Relaxed structures from a DFT study of BHOCH(CH2N(CH3)2)(CH3) adsorbed on Ni(111)

They can include metastable forms and reference structures, such as a clean host or a free molecule. Learned potentials proposed many of the starting structures, and made any amorphous part.

A slab (BC5H13NNi64O, net moment 38.4 μB), relaxed in rev-vdW-DF2 with the first 32 atoms held:
85
Lattice="9.8909 0 0 -4.9455 8.5658 0 0 0 25" pbc="T T F"
Ni 0 0 6
Ni 2.473 0 6
Ni 4.946 0 6
Ni 7.418 0 6
Ni -1.236 2.141 6
Ni 1.236 2.141 6
Ni 3.709 2.141 6
Ni 6.182 2.141 6
Ni -2.473 4.283 6
Ni 0 4.283 6
Ni 2.473 4.283 6
Ni 4.946 4.283 6
Ni -3.709 6.424 6
Ni -1.236 6.424 6
Ni 1.236 6.424 6
Ni 3.709 6.424 6
Ni 0 1.428 8.019
Ni 2.473 1.428 8.019
Ni 4.946 1.428 8.019
Ni 7.418 1.428 8.019
Ni -1.236 3.569 8.019
Ni 1.236 3.569 8.019
Ni 3.709 3.569 8.019
Ni 6.182 3.569 8.019
Ni -2.473 5.71 8.019
Ni 0 5.71 8.019
Ni 2.473 5.71 8.019
Ni 4.946 5.71 8.019
Ni -3.709 7.852 8.019
Ni -1.236 7.852 8.019
Ni 1.236 7.852 8.019
Ni 3.709 7.852 8.019
Ni 1.24 0.709 10.024
Ni 3.712 0.708 10.029
Ni 6.188 0.708 10.02
Ni 7.436 2.841 10.044
Ni 2.477 2.857 10.021
Ni 4.955 2.855 10.013
Ni -1.23 4.999 10.013
Ni 1.245 4.994 10.025
Ni 3.718 4.999 10.023
Ni 6.186 4.998 10.02
Ni 0.004 7.134 10.027
Ni 2.489 7.14 10.028
Ni 8.661 0.733 10.078
Ni -0.017 2.843 10.065
Ni -2.482 7.127 10.056
Ni 4.961 7.131 10.056
Ni 0.008 0.007 12.016
Ni 2.488 0.011 12.028
Ni 1.258 2.142 12.006
Ni 3.711 2.143 12.015
Ni 6.175 2.118 11.985
Ni -2.448 4.281 11.993
Ni 0.02 4.295 12.002
Ni 2.487 4.28 12.023
Ni 4.945 4.275 12.037
Ni -1.199 6.431 12.021
Ni 1.248 6.426 12.029
Ni 3.69 6.425 12.028
Ni 0.003 8.561 12.026
Ni 2.47 8.558 12.027
Ni -3.696 6.428 12.172
Ni -1.247 2.162 12.324
B 6.219 4.943 13.492
H 6.22 6.313 13.738
H 5.867 2.508 13.88
H 0.452 3.675 14.395
H 0.707 1.343 14.491
N -1.176 2.322 14.511
H -1.146 4.451 14.634
H 9.191 0.252 14.654
O 6.382 4.337 14.715
C 6.197 2.918 14.869
C -0.52 3.596 14.908
C -0.281 1.222 14.958
H 7.175 1.099 15.242
C 7.45 2.164 15.292
H 4.15 3.165 15.471
C 5.062 2.683 15.851
H 4.864 1.606 15.96
H -0.351 3.604 16.003
H -0.167 1.248 16.06
H 7.685 2.401 16.351
H 5.305 3.106 16.837

A slab (BC5H13NNi64O, net moment 38.5 μB), relaxed in rev-vdW-DF2 with the first 32 atoms held:
85
Lattice="9.8909 0 0 -4.9455 8.5658 0 0 0 25" pbc="T T F"
Ni 0 0 6
Ni 2.473 0 6
Ni 4.946 0 6
Ni 7.418 0 6
Ni -1.236 2.141 6
Ni 1.236 2.141 6
Ni 3.709 2.141 6
Ni 6.182 2.141 6
Ni -2.473 4.283 6
Ni 0 4.283 6
Ni 2.473 4.283 6
Ni 4.946 4.283 6
Ni -3.709 6.424 6
Ni -1.236 6.424 6
Ni 1.236 6.424 6
Ni 3.709 6.424 6
Ni 0 1.428 8.019
Ni 2.473 1.428 8.019
Ni 4.946 1.428 8.019
Ni 7.418 1.428 8.019
Ni -1.236 3.569 8.019
Ni 1.236 3.569 8.019
Ni 3.709 3.569 8.019
Ni 6.182 3.569 8.019
Ni -2.473 5.71 8.019
Ni 0 5.71 8.019
Ni 2.473 5.71 8.019
Ni 4.946 5.71 8.019
Ni -3.709 7.852 8.019
Ni -1.236 7.852 8.019
Ni 1.236 7.852 8.019
Ni 3.709 7.852 8.019
Ni 1.241 0.702 10.022
Ni 3.714 0.714 10.018
Ni 6.191 0.707 10.022
Ni 8.664 0.709 10.026
Ni 0.007 2.853 10.019
Ni 2.48 2.852 10.016
Ni 4.952 2.857 10.028
Ni 7.429 2.858 10.028
Ni 1.246 4.994 10.01
Ni 3.718 5.004 10.045
Ni 6.189 4.996 10.029
Ni -0.014 7.132 10.044
Ni 2.486 7.135 10.032
Ni -1.229 5.019 10.067
Ni -2.45 7.123 10.072
Ni 4.941 7.126 10.062
Ni 0.02 0.013 12.028
Ni 2.483 0.015 12.007
Ni 4.959 0.013 11.994
Ni 7.427 0.025 12.017
Ni -1.224 2.138 12.024
Ni 1.256 2.137 12.013
Ni 6.196 2.142 12.026
Ni 3.716 2.151 12.018
Ni -2.462 4.274 12.026
Ni 0.009 4.259 11.993
Ni 2.484 4.276 12.044
Ni 4.977 4.261 12.031
Ni -3.687 6.414 12.018
Ni 1.252 6.416 11.994
Ni 3.73 6.431 12.178
Ni -1.19 6.419 12.32
B 2.433 5.711 13.508
H 3.618 6.39 13.75
H 0.495 4.193 13.89
H 4.234 0.088 14.386
N -1.081 6.57 14.511
H -2.863 7.723 14.487
H 0.754 7.653 14.628
O 1.828 5.545 14.731
H -3.116 5.961 14.656
C 0.686 4.681 14.879
C -0.298 7.773 14.902
C -2.48 6.806 14.957
H -1.38 4.628 15.247
C -0.592 5.397 15.297
H 1.91 3.025 15.484
C 1.038 3.578 15.862
H 0.2 2.873 15.966
H -0.375 7.929 15.996
H -2.514 6.921 16.059
H -0.505 5.721 16.355
H 1.283 3.998 16.849

A slab (BC5H13NNi64O, net moment 38.3 μB), relaxed in rev-vdW-DF2 with the first 32 atoms held:
85
Lattice="9.8909 0 0 -4.9455 8.5658 0 0 0 25" pbc="T T F"
Ni 0 0 6
Ni 2.473 0 6
Ni 4.946 0 6
Ni 7.418 0 6
Ni -1.236 2.141 6
Ni 1.236 2.141 6
Ni 3.709 2.141 6
Ni 6.182 2.141 6
Ni -2.473 4.283 6
Ni 0 4.283 6
Ni 2.473 4.283 6
Ni 4.946 4.283 6
Ni -3.709 6.424 6
Ni -1.236 6.424 6
Ni 1.236 6.424 6
Ni 3.709 6.424 6
Ni 0 1.428 8.019
Ni 2.473 1.428 8.019
Ni 4.946 1.428 8.019
Ni 7.418 1.428 8.019
Ni -1.236 3.569 8.019
Ni 1.236 3.569 8.019
Ni 3.709 3.569 8.019
Ni 6.182 3.569 8.019
Ni -2.473 5.71 8.019
Ni 0 5.71 8.019
Ni 2.473 5.71 8.019
Ni 4.946 5.71 8.019
Ni -3.709 7.852 8.019
Ni -1.236 7.852 8.019
Ni 1.236 7.852 8.019
Ni 3.709 7.852 8.019
Ni 1.245 0.713 10.029
Ni 3.719 0.715 10.028
Ni 6.183 0.709 10.025
Ni 8.659 0.709 10.022
Ni 7.425 2.845 9.998
Ni 0.003 2.865 10.031
Ni 2.477 2.856 10.025
Ni -1.228 5.002 10.02
Ni 1.235 4.994 10.039
Ni 6.167 4.992 10.049
Ni -2.455 7.131 10.047
Ni -0.002 7.132 10.044
Ni 2.473 7.129 10.024
Ni 4.955 7.137 10.019
Ni 4.953 2.88 10.069
Ni 3.73 4.983 10.075
Ni 0.006 0.008 12.021
Ni 2.47 0.027 12.028
Ni 4.959 0.019 12.029
Ni 3.708 2.142 12.017
Ni 6.197 2.127 12.001
Ni 8.663 2.123 12.001
Ni 1.232 2.151 12.028
Ni 2.459 4.279 12.018
Ni 7.419 4.271 11.967
Ni 1.272 6.429 12.025
Ni 3.715 6.438 12.009
Ni 6.171 6.44 12.002
Ni 2.482 8.564 12.027
Ni -0.017 4.275 12.104
Ni -1.219 6.453 12.132
Ni 4.974 4.272 12.331
B -1.508 5.087 13.504
H -1.065 6.402 13.683
H 7.435 2.844 13.951
N 4.976 4.368 14.517
H 2.869 4.641 14.457
H 4.39 6.404 14.465
H 3.398 2.942 14.639
H 6.152 6.148 14.641
O -1.871 4.665 14.755
C 7.376 3.382 14.925
C 3.603 3.978 14.941
C 5.164 5.781 14.939
H 5.507 2.464 15.224
C 5.901 3.491 15.303
H -0.714 2.446 15.629
C 8.142 2.591 15.968
H 3.504 4.073 16.041
H 5.068 5.859 16.041
H 7.686 1.599 16.111
H 5.817 3.801 16.365
H -1.738 3.122 16.932

A slab (BC5H13NNi64O, net moment 38.6 μB), relaxed in rev-vdW-DF2 with the first 32 atoms held:
85
Lattice="9.8909 0 0 -4.9455 8.5658 0 0 0 25" pbc="T T F"
Ni 0 0 6
Ni 2.473 0 6
Ni 4.946 0 6
Ni 7.418 0 6
Ni -1.236 2.141 6
Ni 1.236 2.141 6
Ni 3.709 2.141 6
Ni 6.182 2.141 6
Ni -2.473 4.283 6
Ni 0 4.283 6
Ni 2.473 4.283 6
Ni 4.946 4.283 6
Ni -3.709 6.424 6
Ni -1.236 6.424 6
Ni 1.236 6.424 6
Ni 3.709 6.424 6
Ni 0 1.428 8.019
Ni 2.473 1.428 8.019
Ni 4.946 1.428 8.019
Ni 7.418 1.428 8.019
Ni -1.236 3.569 8.019
Ni 1.236 3.569 8.019
Ni 3.709 3.569 8.019
Ni 6.182 3.569 8.019
Ni -2.473 5.71 8.019
Ni 0 5.71 8.019
Ni 2.473 5.71 8.019
Ni 4.946 5.71 8.019
Ni -3.709 7.852 8.019
Ni -1.236 7.852 8.019
Ni 1.236 7.852 8.019
Ni 3.709 7.852 8.019
Ni 1.24 0.706 10.031
Ni 3.711 0.712 10.032
Ni 6.188 0.709 10.029
Ni 8.659 0.709 10.033
Ni 0.004 2.853 10.03
Ni 2.48 2.857 10.032
Ni 4.948 2.854 10.025
Ni 7.422 2.853 10.028
Ni -1.232 5 10.035
Ni 1.244 4.996 10.032
Ni 3.715 5 10.041
Ni 6.185 4.994 10.028
Ni -2.466 7.134 10.03
Ni 0.005 7.136 10.035
Ni 2.487 7.132 10.046
Ni 4.947 7.133 10.038
Ni 0.009 0.024 12.028
Ni 4.945 0.011 12.022
Ni 7.408 0.018 12.03
Ni -1.234 2.143 12.032
Ni 1.242 2.139 12.028
Ni 3.717 2.146 12.027
Ni 6.181 2.147 12.027
Ni -2.459 4.27 12.023
Ni 0.006 4.274 12.025
Ni 2.461 4.261 12.033
Ni 1.227 6.425 12.019
Ni -2.474 8.562 12.029
Ni 4.962 4.281 12.066
Ni -3.702 6.41 12.05
Ni -1.236 6.423 12.062
Ni 3.69 6.438 12.124
B 4.881 5.736 13.519
H 3.645 6.465 13.654
H -1.106 6.323 14.068
H 7.071 4.675 14.386
H -3.111 7.902 14.456
O 5.255 5.594 14.814
H 5.363 2.952 14.936
H -0.233 7.464 15.132
C -0.867 6.565 15.167
C 6.395 4.817 15.257
H -0.287 5.711 15.547
C -2.791 7.961 15.529
H 2.783 0.295 15.625
C 5.907 3.465 15.744
N -2.039 6.796 15.945
H 6.759 2.834 16.037
H -3.693 8.076 16.144
C -2.782 5.614 16.354
H 5.233 3.581 16.607
H -2.071 4.933 16.851
H 6.357 5.916 17.102
